Relaxed structures: Pm-3m YPt3(100) on Fm-3m Ni(110)

3 cells of YPt3(100) on 6 of Ni(110), with [010] along [1-1-2]; the film is strained by +3.9% and −2.0% in the plane and −0.6% along its normal. The learned potential PET-MAD placed the film on the substrate, for up to three pairs of terminations. DFT then relaxed up to 6 Å on each side of the interface, with the rest of the substrate held and the rest of the film rigid, and the same atoms of each slab alone.

The interface (60 Ni, 27 Pt and 9 Y atoms), relaxed in r2SCAN+rVV10:
96
Lattice="2.4529 3.469 0 -9.8118 6.938 0 0 0 38.4" pbc="T T F"
Ni -1.226 1.734 7.607
Ni 1.226 1.734 7.607
Ni -6.132 5.204 7.607
Ni -3.679 5.204 7.607
Ni -1.226 5.204 7.607
Ni -6.132 8.672 7.607
Ni 0 0 8.834
Ni -4.906 3.469 8.834
Ni -2.453 3.469 8.834
Ni 0 3.469 8.834
Ni -7.359 6.938 8.834
Ni -4.906 6.938 8.834
Ni -1.226 1.734 10.06
Ni 1.226 1.734 10.06
Ni -6.132 5.204 10.06
Ni -3.679 5.204 10.06
Ni -1.226 5.204 10.06
Ni -6.132 8.672 10.06
Ni 0 0 11.287
Ni -4.906 3.469 11.287
Ni -2.453 3.469 11.287
Ni 0 3.469 11.287
Ni -7.359 6.938 11.287
Ni -4.906 6.938 11.287
Ni -1.226 1.734 12.513
Ni 1.226 1.734 12.513
Ni -6.132 5.204 12.513
Ni -3.679 5.204 12.513
Ni -1.226 5.204 12.513
Ni -6.132 8.672 12.513
Ni -2.448 3.477 13.74
Ni 0.001 3.476 13.747
Ni 2.451 3.467 13.733
Ni -7.361 6.932 13.737
Ni -4.908 6.93 13.742
Ni -2.452 6.936 13.738
Ni 1.226 1.733 14.958
Ni -1.214 1.753 14.973
Ni -6.143 5.186 14.971
Ni -3.678 5.2 14.971
Ni -1.215 5.225 14.974
Ni -6.141 8.653 14.963
Ni -2.422 3.5 16.192
Ni 0.02 3.505 16.21
Ni 2.449 3.462 16.166
Ni -7.376 6.914 16.189
Ni -4.921 6.911 16.2
Ni -2.463 6.94 16.195
Ni -1.19 1.781 17.435
Ni -6.166 5.169 17.423
Ni -3.678 5.186 17.43
Ni -1.187 5.28 17.43
Ni -6.167 8.634 17.426
Ni -8.59 8.663 17.418
Ni 2.427 3.447 18.521
Ni -2.302 3.553 18.623
Ni -7.424 6.887 18.591
Ni 0.062 3.546 18.707
Ni -4.934 6.848 18.663
Ni -2.539 6.942 18.654
Pt -0.979 1.762 20.067
Pt -3.671 5.019 20.142
Pt -6.307 5.197 20.119
Pt -1.116 5.524 20.11
Pt -6.291 7.862 20.584
Pt -8.889 7.071 20.733
Y -1.29 4.002 22.334
Pt -4.108 3.517 22.423
Y -4.505 6.484 22.386
Pt -0.846 1.225 22.645
Pt -7.37 5.89 22.629
Y -7.85 8.853 22.628
Pt -2.877 5.273 24.439
Pt -2.537 2.395 24.482
Pt -5.693 4.702 24.496
Pt -6.111 7.596 24.53
Pt 0.315 3.023 24.57
Pt -9.008 7.044 24.603
Pt -0.84 1.254 26.54
Pt -4.111 3.567 26.54
Pt -7.381 5.88 26.54
Y -1.25 4.144 26.56
Y -4.521 6.456 26.56
Y -7.791 8.769 26.56
Pt -2.476 2.41 28.595
Pt 0.385 2.99 28.62
Pt -5.747 4.723 28.595
Pt -2.886 5.303 28.62
Pt -9.017 7.035 28.595
Pt -6.156 7.615 28.62
Pt -0.842 1.254 30.472
Pt -4.113 3.567 30.472
Pt -7.384 5.88 30.472
Y -1.252 4.148 30.767
Y -4.522 6.46 30.767
Y -7.793 8.773 30.767

The strained slab of Pm-3m YPt3(100) alone (27 Pt and 9 Y atoms), relaxed in r2SCAN+rVV10:
36
Lattice="2.4529 3.469 0 -9.8118 6.938 0 0 0 24" pbc="T T F"
Pt -2.95 2.744 6.763
Pt -8.541 6.697 6.763
Pt -0.838 1.253 6.917
Pt -3.03 5.402 6.982
Pt -6.008 7.508 6.982
Pt -5.746 4.72 7.091
Y -1.176 4.089 8.704
Y -7.863 8.818 8.704
Pt -4.114 3.564 9.056
Pt -7.379 5.874 9.056
Y -4.52 6.454 9.07
Pt -0.841 1.25 9.38
Pt -2.531 2.445 11.032
Pt -2.821 5.252 11
Pt -8.962 6.992 11.032
Pt -6.219 7.655 11
Pt 0.386 2.985 11.058
Pt -5.747 4.718 11.06
Pt -0.84 1.25 13.038
Pt -4.111 3.563 13.038
Pt -7.381 5.875 13.038
Y -1.25 4.14 13.058
Y -4.521 6.452 13.058
Y -7.791 8.765 13.058
Pt -2.476 2.406 15.093
Pt 0.385 2.986 15.118
Pt -5.747 4.719 15.093
Pt -2.886 5.299 15.118
Pt -9.018 7.031 15.093
Pt -6.156 7.611 15.118
Pt -0.843 1.25 16.97
Pt -4.113 3.563 16.97
Pt -7.384 5.876 16.97
Y -1.252 4.144 17.265
Y -4.522 6.456 17.265
Y -7.793 8.769 17.265

The interface (60 Ni, 27 Pt and 9 Y atoms), relaxed in r2SCAN+rVV10:
96
Lattice="2.4529 3.469 0 -9.8118 6.938 0 0 0 38.4" pbc="T T F"
Ni -1.226 1.734 7.597
Ni 1.226 1.734 7.597
Ni -6.132 5.204 7.597
Ni -3.679 5.204 7.597
Ni -1.226 5.204 7.597
Ni -6.132 8.672 7.597
Ni 0 0 8.824
Ni -4.906 3.469 8.824
Ni -2.453 3.469 8.824
Ni 0 3.469 8.824
Ni -7.359 6.938 8.824
Ni -4.906 6.938 8.824
Ni -1.226 1.734 10.05
Ni 1.226 1.734 10.05
Ni -6.132 5.204 10.05
Ni -3.679 5.204 10.05
Ni -1.226 5.204 10.05
Ni -6.132 8.672 10.05
Ni 0 0 11.277
Ni -4.906 3.469 11.277
Ni -2.453 3.469 11.277
Ni 0 3.469 11.277
Ni -7.359 6.938 11.277
Ni -4.906 6.938 11.277
Ni -1.226 1.734 12.503
Ni 1.226 1.734 12.503
Ni -6.132 5.204 12.503
Ni -3.679 5.204 12.503
Ni -1.226 5.204 12.503
Ni -6.132 8.672 12.503
Ni -4.905 3.474 13.739
Ni -2.457 3.478 13.733
Ni -0.003 3.469 13.721
Ni -9.81 6.938 13.72
Ni -7.355 6.929 13.732
Ni -4.906 6.934 13.739
Ni -1.238 1.735 14.935
Ni -8.576 8.67 14.934
Ni -6.131 5.194 14.972
Ni -3.679 5.216 14.972
Ni -1.228 5.217 14.957
Ni -6.131 8.66 14.955
Ni 0.006 0.013 16.151
Ni -4.899 3.488 16.209
Ni -2.464 3.5 16.186
Ni -0.01 3.453 16.153
Ni -7.348 6.908 16.183
Ni -4.91 6.925 16.209
Ni -1.288 1.732 17.369
Ni -1.19 5.182 17.445
Ni -8.527 8.666 17.368
Ni -6.171 8.696 17.439
Ni -6.157 5.133 17.497
Ni -3.649 5.287 17.497
Ni 0.047 3.259 18.55
Ni -0.05 0.194 18.55
Ni -4.718 3.496 18.617
Ni -2.365 3.487 18.596
Ni -7.446 6.917 18.593
Ni -5.088 6.932 18.617
Pt 0.013 1.71 20.629
Y -0.423 4.717 20.629
Y -6.914 9.102 20.618
Pt -3.313 4.033 20.804
Pt -6.484 6.296 20.784
Y -3.673 6.889 20.854
Pt 1.24 3.437 22.629
Pt -1.582 2.872 22.711
Pt -8.204 7.467 22.705
Pt -4.904 5.165 22.823
Pt -2.012 5.726 22.788
Pt -5.332 8.075 22.777
Pt 0.011 1.698 24.744
Pt -3.243 3.996 24.787
Y -0.366 4.575 24.758
Pt -6.553 6.338 24.785
Y -3.673 6.902 24.796
Y -6.971 9.229 24.755
Pt -1.626 2.856 26.778
Pt 1.235 3.431 26.776
Pt -4.896 5.168 26.778
Pt -2.035 5.744 26.776
Pt -8.167 7.481 26.778
Pt -5.306 8.056 26.776
Pt 0.009 1.701 28.79
Pt -3.262 4.014 28.79
Y -0.397 4.592 28.821
Pt -6.532 6.326 28.79
Y -3.667 6.905 28.821
Y -6.938 9.217 28.821
Pt -1.624 2.861 30.737
Pt -4.895 5.174 30.737
Pt -8.165 7.486 30.737
Pt 1.239 3.435 30.762
Pt -2.032 5.748 30.762
Pt -5.302 8.06 30.762

The strained slab of Pm-3m YPt3(100) alone (27 Pt and 9 Y atoms), relaxed in r2SCAN+rVV10:
36
Lattice="2.4529 3.469 0 -9.8118 6.938 0 0 0 24" pbc="T T F"
Y -0.399 4.585 6.985
Y -3.669 6.897 6.985
Y -6.94 9.21 6.985
Pt 0.01 1.694 7.222
Pt -3.26 4.006 7.222
Pt -6.531 6.319 7.222
Pt -1.625 2.85 9.097
Pt 1.237 3.428 9.059
Pt -4.896 5.163 9.097
Pt -2.034 5.741 9.059
Pt -8.166 7.475 9.097
Pt -5.304 8.054 9.059
Pt 0.01 1.693 11.107
Pt -3.261 4.006 11.107
Y -0.398 4.585 11.108
Pt -6.531 6.319 11.107
Y -3.669 6.897 11.108
Y -6.94 9.21 11.108
Pt -1.625 2.851 13.12
Pt 1.236 3.427 13.118
Pt -4.896 5.164 13.12
Pt -2.034 5.739 13.118
Pt -8.166 7.476 13.12
Pt -5.305 8.052 13.118
Pt 0.01 1.697 15.132
Pt -3.261 4.009 15.132
Pt -6.531 6.322 15.132
Y -0.396 4.588 15.163
Y -3.666 6.9 15.163
Y -6.937 9.213 15.163
Pt -1.623 2.857 17.079
Pt 1.24 3.431 17.104
Pt -4.894 5.169 17.079
Pt -2.031 5.743 17.104
Pt -8.164 7.482 17.079
Pt -5.301 8.056 17.104
